Relaxed structures from a DFT study of these cases:
- Si on Zr's site in Zr2Si (I4/mcm)
- Zr vacancy in Zr2Si (I4/mcm)
- Zr on Si's site in Zr2Si (I4/mcm)
- Si vacancy in Zr2Si (I4/mcm)
- interstitial Zr in Zr2Si (I4/mcm)
- interstitial Si in Zr2Si (I4/mcm)

They can include metastable forms and reference structures, such as a clean host or a free molecule. Learned potentials proposed many of the starting structures, and made any amorphous part.

A periodic cell (Si63Zr128), relaxed in r2SCAN:
191
Lattice="-13.2533 0 -10.6049 0 13.2533 -10.6049 0 -13.2533 -10.6049" pbc="T T T"
Zr -12.206 -2.275 -29.15
Zr -10.978 1.047 -29.15
Zr -12.208 -4.362 -26.509
Zr -10.985 -1.043 -26.501
Zr -8.891 1.045 -26.509
Zr -12.21 2.269 -26.501
Si -9.938 -3.316 -25.184
Si -6.62 0 -25.185
Si -9.938 3.315 -25.184
Zr -10.984 -5.586 -23.86
Zr -12.207 -2.271 -23.859
Zr -8.89 -1.046 -23.86
Zr -10.982 1.046 -23.859
Zr -7.667 2.269 -23.86
Zr -12.207 4.363 -23.86
Si -9.938 -3.316 -22.535
Si -6.618 0 -22.535
Si -9.938 3.316 -22.535
Zr -12.208 -11.018 -21.187
Zr -10.988 -7.68 -21.211
Zr -8.895 -5.584 -21.211
Zr -12.207 -4.363 -21.211
Zr -5.576 -4.357 -21.213
Zr -7.667 -2.269 -21.211
Zr -10.982 -1.046 -21.212
Zr -4.337 -1.032 -21.21
Zr -8.89 1.046 -21.211
Zr -2.235 1.046 -21.187
Zr -12.207 2.271 -21.212
Zr -5.573 2.265 -21.211
Zr -7.669 4.359 -21.211
Zr -10.984 5.586 -21.211
Zr -8.896 7.677 -21.213
Zr -12.221 8.916 -21.21
Si -9.943 -9.944 -19.887
Si -6.627 -6.627 -19.887
Si -9.938 -3.315 -19.887
Si -3.31 -3.309 -19.887
Si -6.62 0 -19.886
Si -9.938 3.316 -19.887
Si -3.309 3.31 -19.887
Si -6.627 6.627 -19.887
Si -9.944 9.943 -19.887
Si 0 0 -19.821
Zr -7.675 -10.987 -18.558
Zr -12.203 -8.899 -18.561
Zr -8.895 -7.675 -18.56
Zr -10.984 -5.584 -18.561
Zr -4.358 -5.579 -18.56
Zr -7.669 -4.359 -18.56
Zr -1.05 -4.355 -18.561
Zr -12.21 -2.269 -18.57
Zr -5.578 -2.266 -18.558
Zr -8.891 -1.045 -18.562
Zr -10.985 1.043 -18.57
Zr -4.355 1.05 -18.561
Zr -7.669 2.27 -18.561
Zr -12.208 4.362 -18.562
Zr -5.579 4.358 -18.56
Zr -8.895 5.584 -18.56
Zr -2.266 5.578 -18.558
Zr -10.987 7.675 -18.558
Zr -7.675 8.895 -18.56
Zr -8.899 12.203 -18.561
Zr -2.275 -1.047 -18.546
Zr -1.047 2.275 -18.546
Si -9.94 -9.939 -17.226
Si -13.251 -6.627 -17.233
Si -6.627 -6.627 -17.233
Si -9.94 -3.314 -17.24
Si -3.313 -3.314 -17.226
Si -6.627 0.003 -17.233
Si 0 0 -17.243
Si -9.939 3.313 -17.24
Si -3.314 3.313 -17.226
Si -6.627 6.627 -17.233
Si -9.939 9.94 -17.226
Zr -5.578 -10.987 -15.908
Zr -7.669 -8.895 -15.906
Zr -10.984 -7.669 -15.905
Zr -4.358 -7.675 -15.906
Zr -8.895 -5.579 -15.906
Zr -2.27 -5.584 -15.905
Zr -12.203 -4.355 -15.905
Zr -5.584 -4.359 -15.906
Zr -7.675 -2.266 -15.908
Zr -1.043 -2.269 -15.896
Zr -10.978 -1.047 -15.92
Zr -4.362 -1.045 -15.904
Zr -8.899 1.05 -15.905
Zr -2.269 1.043 -15.896
Zr -12.206 2.275 -15.92
Zr -5.584 2.27 -15.905
Zr -7.675 4.358 -15.906
Zr -1.045 4.362 -15.904
Zr -10.987 5.578 -15.908
Zr -4.359 5.584 -15.906
Zr -8.895 7.669 -15.906
Zr -2.266 7.675 -15.908
Zr -5.579 8.895 -15.906
Zr -7.669 10.984 -15.905
Si -3.31 -9.944 -14.579
Si -6.627 -6.627 -14.579
Si 0 -6.633 -14.58
Si -9.943 -3.309 -14.579
Si -3.316 -3.315 -14.579
Si -6.633 0 -14.58
Si 0 0 -14.571
Si -9.944 3.31 -14.579
Si -3.315 3.316 -14.579
Si -6.627 6.627 -14.579
Si 0 6.633 -14.58
Si -3.309 9.943 -14.579
Zr -4.337 -12.221 -13.256
Zr -5.576 -8.896 -13.253
Zr -8.895 -7.669 -13.255
Zr -2.265 -7.68 -13.255
Zr -10.988 -5.573 -13.255
Zr -4.359 -5.584 -13.255
Zr -7.677 -4.357 -13.253
Zr -1.046 -4.363 -13.255
Zr -5.586 -2.269 -13.255
Zr -12.208 -2.235 -13.279
Zr -8.916 -1.032 -13.256
Zr -2.271 -1.046 -13.254
Zr -11.018 1.046 -13.279
Zr -4.363 1.046 -13.255
Zr -7.68 2.265 -13.255
Zr -1.046 2.271 -13.254
Zr -12.221 4.337 -13.256
Zr -5.584 4.359 -13.255
Zr -8.896 5.576 -13.253
Zr -2.269 5.586 -13.255
Zr -4.357 7.677 -13.253
Zr -7.669 8.895 -13.255
Zr -1.032 8.916 -13.256
Zr -5.573 10.988 -13.255
Si -3.299 -9.954 -11.931
Si -6.627 -6.627 -11.931
Si 0 -6.635 -11.931
Si -9.954 -3.299 -11.931
Si -3.316 -3.316 -11.931
Si -6.635 0 -11.931
Si 0 0 -11.931
Si -9.954 3.299 -11.931
Si -3.316 3.316 -11.931
Si -6.627 6.627 -11.931
Si 0 6.635 -11.931
Si -3.299 9.954 -11.931
Zr -1.032 -8.916 -10.605
Zr -4.357 -7.677 -10.608
Zr -2.269 -5.586 -10.606
Zr -5.584 -4.359 -10.606
Zr -7.68 -2.265 -10.606
Zr -1.046 -2.271 -10.607
Zr -11.018 -1.046 -10.582
Zr -4.363 -1.046 -10.606
Zr -8.916 1.032 -10.605
Zr -2.271 1.046 -10.607
Zr -5.586 2.269 -10.606
Zr -7.677 4.357 -10.608
Zr -1.046 4.363 -10.606
Zr -4.359 5.584 -10.606
Zr -2.265 7.68 -10.606
Zr -1.046 11.018 -10.582
Si 0 -6.633 -9.281
Si -3.315 -3.316 -9.282
Si -6.633 0 -9.281
Si 0 0 -9.29
Si -3.316 3.315 -9.282
Si 0 6.633 -9.281
Zr -4.359 -5.584 -7.955
Zr -1.045 -4.362 -7.957
Zr -5.584 -2.27 -7.957
Zr -2.269 -1.043 -7.965
Zr -4.362 1.045 -7.957
Zr -1.043 2.269 -7.965
Zr -5.584 4.359 -7.955
Zr -2.27 5.584 -7.957
Si -3.314 -3.313 -6.635
Si -6.627 -0.003 -6.628
Si 0 0 -6.618
Si -3.313 3.314 -6.635
Si -0.003 6.627 -6.628
Zr -1.047 -2.275 -5.316
Zr -4.355 -1.05 -5.3
Zr -2.275 1.047 -5.316
Zr -1.05 4.355 -5.3
Si 0 0 -4.04
Zr -2.235 -1.046 -2.674
Zr -1.046 2.235 -2.674

A periodic cell (Si63Zr129), relaxed in r2SCAN:
192
Lattice="-13.2533 0 -10.6049 0 13.2533 -10.6049 0 -13.2533 -10.6049" pbc="T T T"
Zr -12.205 -2.288 -29.133
Zr -10.965 1.048 -29.133
Zr -12.208 -4.362 -26.507
Zr -10.983 -1.045 -26.497
Zr -8.891 1.045 -26.507
Zr -12.208 2.27 -26.497
Si -13.252 -6.63 -25.187
Si -9.939 -3.317 -25.182
Si -6.624 0.002 -25.187
Si -9.936 3.314 -25.182
Zr -10.985 -5.586 -23.858
Zr -12.208 -2.271 -23.856
Zr -8.891 -1.047 -23.859
Zr -10.983 1.046 -23.856
Zr -7.668 2.268 -23.858
Zr -12.206 4.362 -23.859
Si -9.937 -3.316 -22.535
Si -6.622 0 -22.535
Si -9.937 3.316 -22.535
Zr -10.987 -7.677 -21.208
Zr -8.894 -5.583 -21.21
Zr -12.206 -4.362 -21.212
Zr -5.586 -4.362 -21.209
Zr -7.668 -2.268 -21.213
Zr -4.364 -1.055 -21.208
Zr -10.983 -1.046 -21.215
Zr -8.891 1.047 -21.212
Zr -12.208 2.271 -21.215
Zr -5.576 2.266 -21.208
Zr -7.67 4.36 -21.21
Zr -10.985 5.586 -21.213
Zr -8.891 7.667 -21.209
Zr -12.199 8.889 -21.208
Zr -12.165 -10.94 -21.139
Zr -2.313 1.088 -21.139
Si -9.918 -9.933 -19.863
Si -6.627 -6.627 -19.885
Si -9.936 -3.314 -19.889
Si -3.335 -3.321 -19.863
Si -6.624 -0.002 -19.884
Si -9.939 3.317 -19.889
Si -3.321 3.335 -19.863
Si -13.252 6.63 -19.884
Si -6.627 6.627 -19.885
Si -9.933 9.918 -19.863
Si 0 0 -19.806
Zr -7.667 -10.986 -18.551
Zr -12.201 -8.892 -18.552
Zr -8.89 -7.668 -18.554
Zr -10.983 -5.585 -18.564
Zr -4.363 -5.585 -18.554
Zr -7.67 -4.361 -18.563
Zr -1.053 -4.361 -18.552
Zr -12.208 -2.27 -18.574
Zr -5.587 -2.268 -18.551
Zr -8.891 -1.045 -18.564
Zr -10.983 1.045 -18.574
Zr -4.361 1.053 -18.552
Zr -7.669 2.27 -18.564
Zr -12.208 4.362 -18.564
Zr -5.585 4.363 -18.554
Zr -8.892 5.583 -18.563
Zr -2.268 5.587 -18.551
Zr -10.986 7.667 -18.551
Zr -7.668 8.89 -18.554
Zr -8.892 12.201 -18.552
Zr -2.288 -1.048 -18.528
Zr -1.048 2.288 -18.528
Si -9.934 -9.936 -17.22
Si -13.25 -6.627 -17.233
Si -6.627 -6.627 -17.233
Si -9.934 -3.318 -17.246
Si -3.319 -3.318 -17.22
Si -6.627 0.003 -17.233
Si 0 0 -17.211
Si -9.936 3.319 -17.246
Si -3.318 3.319 -17.22
Si -6.627 6.627 -17.233
Si -9.936 9.934 -17.22
Zr -5.587 -10.986 -15.915
Zr -7.67 -8.892 -15.903
Zr -10.983 -7.669 -15.902
Zr -4.363 -7.668 -15.912
Zr -8.89 -5.585 -15.912
Zr -2.27 -5.585 -15.902
Zr -12.201 -4.361 -15.914
Zr -5.583 -4.361 -15.903
Zr -7.667 -2.268 -15.915
Zr -1.045 -2.27 -15.892
Zr -10.965 -1.048 -15.938
Zr -4.362 -1.045 -15.902
Zr -2.27 1.045 -15.892
Zr -8.892 1.053 -15.914
Zr -12.205 2.288 -15.938
Zr -5.585 2.27 -15.902
Zr -7.668 4.363 -15.912
Zr -1.045 4.362 -15.902
Zr -10.986 5.587 -15.915
Zr -4.361 5.583 -15.903
Zr -8.892 7.67 -15.903
Zr -2.268 7.667 -15.915
Zr -5.585 8.89 -15.912
Zr -7.669 10.983 -15.902
Si -3.335 -9.933 -14.603
Si -6.627 -6.627 -14.581
Si -9.918 -3.321 -14.603
Si -3.317 -3.314 -14.577
Si -6.63 -0.002 -14.582
Si 0 0 -14.573
Si -9.933 3.335 -14.603
Si -3.314 3.317 -14.577
Si -6.627 6.627 -14.581
Si -0.002 6.63 -14.582
Si -3.321 9.918 -14.603
Zr -4.364 -12.199 -13.258
Zr -5.586 -8.891 -13.257
Zr -8.894 -7.67 -13.256
Zr -2.266 -7.677 -13.258
Zr -10.987 -5.576 -13.258
Zr -4.36 -5.583 -13.256
Zr -7.667 -4.362 -13.257
Zr -1.047 -4.362 -13.254
Zr -12.165 -2.313 -13.327
Zr -5.586 -2.268 -13.253
Zr -8.889 -1.055 -13.258
Zr -2.271 -1.046 -13.251
Zr -4.362 1.047 -13.254
Zr -10.94 1.088 -13.327
Zr -7.677 2.266 -13.258
Zr -1.046 2.271 -13.251
Zr -12.199 4.364 -13.258
Zr -5.583 4.36 -13.256
Zr -8.891 5.586 -13.257
Zr -2.268 5.586 -13.253
Zr -4.362 7.667 -13.257
Zr -7.67 8.894 -13.256
Zr -1.055 8.889 -13.258
Zr -5.576 10.987 -13.258
Si -3.325 -9.928 -11.931
Si -6.627 -6.627 -11.931
Si 0 -6.631 -11.931
Si -9.928 -3.325 -11.931
Si -3.316 -3.316 -11.931
Si -6.631 0 -11.931
Si 0 0 -11.931
Si -9.928 3.325 -11.931
Si -3.316 3.316 -11.931
Si -6.627 6.627 -11.931
Si 0 6.631 -11.931
Si -3.325 9.928 -11.931
Zr -1.055 -8.889 -10.603
Zr -4.362 -7.667 -10.604
Zr -2.268 -5.586 -10.608
Zr -5.583 -4.36 -10.605
Zr -7.677 -2.266 -10.603
Zr -1.046 -2.271 -10.61
Zr -4.362 -1.047 -10.607
Zr -2.271 1.046 -10.61
Zr -8.889 1.055 -10.603
Zr -5.586 2.268 -10.608
Zr -7.667 4.362 -10.604
Zr -1.047 4.362 -10.607
Zr -4.36 5.583 -10.605
Zr -2.266 7.677 -10.603
Zr -10.94 -1.088 -10.534
Zr -1.088 10.94 -10.534
Si -0.002 -6.63 -9.279
Si -3.314 -3.317 -9.284
Si -6.63 0.002 -9.279
Si 0 0 -9.288
Si -3.317 3.314 -9.284
Zr -4.361 -5.583 -7.958
Zr -1.045 -4.362 -7.959
Zr -5.585 -2.27 -7.959
Zr -2.27 -1.045 -7.969
Zr -4.362 1.045 -7.959
Zr -1.045 2.27 -7.969
Zr -5.583 4.361 -7.958
Zr -2.27 5.585 -7.959
Si 0 0 -6.65
Si -3.318 -3.319 -6.641
Si -6.627 -0.003 -6.628
Si -3.319 3.318 -6.641
Si -0.003 6.627 -6.628
Zr -1.048 -2.288 -5.333
Zr -4.361 -1.053 -5.309
Zr -2.288 1.048 -5.333
Zr -1.053 4.361 -5.309
Si 0 0 -4.055
Zr -2.313 -1.088 -2.722
Zr -1.088 2.313 -2.722
Zr 0 0 -1.326

A periodic cell (Si65Zr127), relaxed in r2SCAN:
192
Lattice="-13.2533 0 -10.6049 0 13.2533 -10.6049 0 -13.2533 -10.6049" pbc="T T T"
Zr -12.208 -4.358 -26.517
Zr -10.988 -1.047 -26.524
Zr -8.901 1.041 -26.518
Zr -12.21 2.266 -26.516
Si -13.251 -6.624 -25.188
Si -9.944 -3.313 -25.189
Si -6.636 0.002 -25.19
Si -9.94 3.308 -25.189
Si -13.248 6.638 -25.172
Zr -10.985 -5.581 -23.861
Zr -7.675 -4.358 -23.861
Zr -12.208 -2.268 -23.861
Zr -5.584 -2.261 -23.861
Zr -8.9 -1.046 -23.861
Zr -10.987 1.043 -23.861
Zr -7.675 2.267 -23.861
Zr -12.203 4.365 -23.861
Si -13.251 -6.624 -22.534
Si -9.944 -3.313 -22.533
Si -6.636 0.002 -22.532
Si -9.94 3.308 -22.533
Si -13.248 6.638 -22.55
Zr -12.195 8.912 -21.257
Zr -12.209 -10.987 -21.213
Zr -10.986 -7.676 -21.209
Zr -8.896 -5.581 -21.209
Zr -12.208 -4.358 -21.205
Zr -5.578 -4.355 -21.211
Zr -7.676 -2.269 -21.207
Zr -10.988 -1.047 -21.199
Zr -4.37 -1.043 -21.21
Zr -8.901 1.041 -21.204
Zr -2.296 1.059 -21.2
Zr -12.21 2.266 -21.206
Zr -5.586 2.27 -21.204
Zr -7.671 4.356 -21.204
Zr -10.983 5.577 -21.211
Zr -8.878 7.657 -21.202
Si -9.943 -9.948 -19.89
Si -13.25 -6.62 -19.878
Si -6.624 -6.626 -19.889
Si -9.943 -3.314 -19.877
Si -3.3 -3.301 -19.897
Si -6.636 -0.002 -19.878
Si -0.014 -0.006 -19.9
Si -9.943 3.306 -19.878
Si -3.317 3.322 -19.874
Si -13.24 6.643 -19.901
Si -6.618 6.624 -19.874
Si -9.937 9.93 -19.903
Zr -10.992 -12.221 -18.578
Zr -12.209 -8.892 -18.557
Zr -8.892 -7.678 -18.563
Zr -4.351 -5.577 -18.568
Zr -7.669 -4.361 -18.561
Zr -5.579 -2.269 -18.559
Zr -2.269 -1.041 -18.565
Zr -4.365 1.047 -18.554
Zr -7.677 2.263 -18.551
Zr -1.047 2.268 -18.559
Zr -12.209 4.361 -18.56
Zr -8.892 5.575 -18.554
Zr -10.981 7.674 -18.568
Zr -7.669 8.893 -18.556
Zr -12.207 10.985 -18.591
Zr -10.981 -5.579 -18.549
Zr -12.207 -2.269 -18.527
Zr -8.905 -1.052 -18.539
Zr -10.992 1.032 -18.539
Zr -5.583 4.358 -18.55
Si -9.943 -9.947 -17.239
Si -13.24 -6.61 -17.217
Si -6.618 -6.629 -17.243
Si -9.937 -3.323 -17.214
Si -3.305 -3.311 -17.24
Si -6.633 -0.003 -17.227
Si -0.001 -0.005 -17.238
Si -9.943 3.306 -17.227
Si -3.312 3.316 -17.229
Si -13.25 6.634 -17.239
Si -6.624 6.627 -17.228
Si -9.943 9.939 -17.24
Zr -5.586 -10.983 -15.913
Zr -7.671 -8.898 -15.914
Zr -10.983 -7.676 -15.906
Zr -4.354 -7.667 -15.915
Zr -8.878 -5.596 -15.915
Zr -2.264 -5.579 -15.913
Zr -5.57 -4.364 -15.913
Zr -12.195 -4.341 -15.861
Zr -7.667 -2.277 -15.904
Zr -1.043 -2.269 -15.913
Zr -4.359 -1.047 -15.908
Zr -8.914 1.024 -15.893
Zr -2.268 1.044 -15.908
Zr -12.209 2.267 -15.904
Zr -5.582 2.266 -15.904
Zr -7.674 4.356 -15.904
Zr -1.042 4.365 -15.906
Zr -10.986 5.578 -15.908
Zr -4.355 5.585 -15.902
Zr -8.896 7.672 -15.908
Zr -2.256 7.686 -15.894
Zr -5.578 8.898 -15.907
Zr -7.676 10.985 -15.911
Zr -11.028 -1.091 -15.83
Si -3.321 -9.929 -14.587
Si -6.616 -6.632 -14.587
Si -9.891 -3.353 -14.59
Si -3.308 -3.313 -14.582
Si -6.628 -0.004 -14.58
Si 0 -0.002 -14.584
Si -9.944 3.306 -14.577
Si -3.311 3.314 -14.581
Si -6.627 6.628 -14.581
Si -3.318 9.944 -14.568
Zr -4.379 -12.19 -13.256
Zr -1.061 -10.974 -13.256
Zr -5.584 -8.895 -13.256
Zr -8.88 -7.683 -13.256
Zr -2.266 -7.668 -13.256
Zr -10.954 -5.611 -13.256
Zr -4.353 -5.581 -13.256
Zr -7.658 -4.37 -13.256
Zr -1.043 -4.359 -13.256
Zr -5.582 -2.272 -13.256
Si -12.633 -2.079 -13.256
Zr -8.883 -1.068 -13.256
Zr -2.266 -1.046 -13.256
Zr -11.01 1.036 -13.256
Zr -4.356 1.046 -13.256
Zr -7.677 2.261 -13.256
Zr -1.043 2.268 -13.256
Zr -12.21 4.355 -13.256
Zr -5.582 4.358 -13.256
Zr -8.894 5.58 -13.256
Zr -2.263 5.585 -13.256
Zr -4.359 7.674 -13.256
Zr -1.035 8.924 -13.256
Si -3.321 -9.929 -11.926
Si -6.616 -6.632 -11.925
Si -9.891 -3.353 -11.922
Si -3.308 -3.313 -11.93
Si -6.628 -0.004 -11.933
Si 0 -0.002 -11.928
Si -9.944 3.306 -11.936
Si -3.311 3.314 -11.932
Si -6.627 6.628 -11.931
Si -3.318 9.944 -11.944
Zr -11.028 -1.091 -10.682
Zr -1.045 11.003 -10.66
Zr -1.049 -8.887 -10.6
Zr -4.354 -7.667 -10.598
Zr -2.264 -5.579 -10.599
Zr -5.57 -4.364 -10.599
Zr -7.667 -2.277 -10.608
Zr -1.043 -2.269 -10.599
Zr -4.359 -1.047 -10.604
Zr -8.914 1.024 -10.619
Zr -2.268 1.044 -10.604
Zr -5.582 2.266 -10.608
Zr -7.674 4.356 -10.609
Zr -1.042 4.365 -10.606
Zr -4.355 5.585 -10.61
Zr -2.256 7.686 -10.618
Si -3.305 -3.311 -9.273
Si -6.633 -0.003 -9.285
Si -0.001 -0.005 -9.274
Si -3.312 3.316 -9.284
Zr -5.579 -2.269 -7.953
Zr -8.905 -1.052 -7.973
Zr -4.365 1.047 -7.958
Zr -7.677 2.263 -7.962
Zr -1.047 2.268 -7.953
Zr -5.583 4.358 -7.962
Zr -2.262 5.589 -7.963
Zr -1.037 8.902 -7.969
Zr -2.262 -7.664 -7.945
Zr -4.351 -5.577 -7.945
Zr -1.037 -4.351 -7.938
Zr -2.269 -1.041 -7.947
Si -3.3 -3.301 -6.615
Si -6.636 -0.002 -6.635
Si -0.014 -0.006 -6.613
Si -3.317 3.322 -6.638
Zr -4.37 -1.043 -5.303
Zr -2.296 1.059 -5.312
Zr -1.049 4.366 -5.308
Zr -1.045 -2.25 -5.248
Si -0.063 0.067 -3.999
Zr -2.299 -1.017 -2.651
Si -0.063 0.067 -1.303
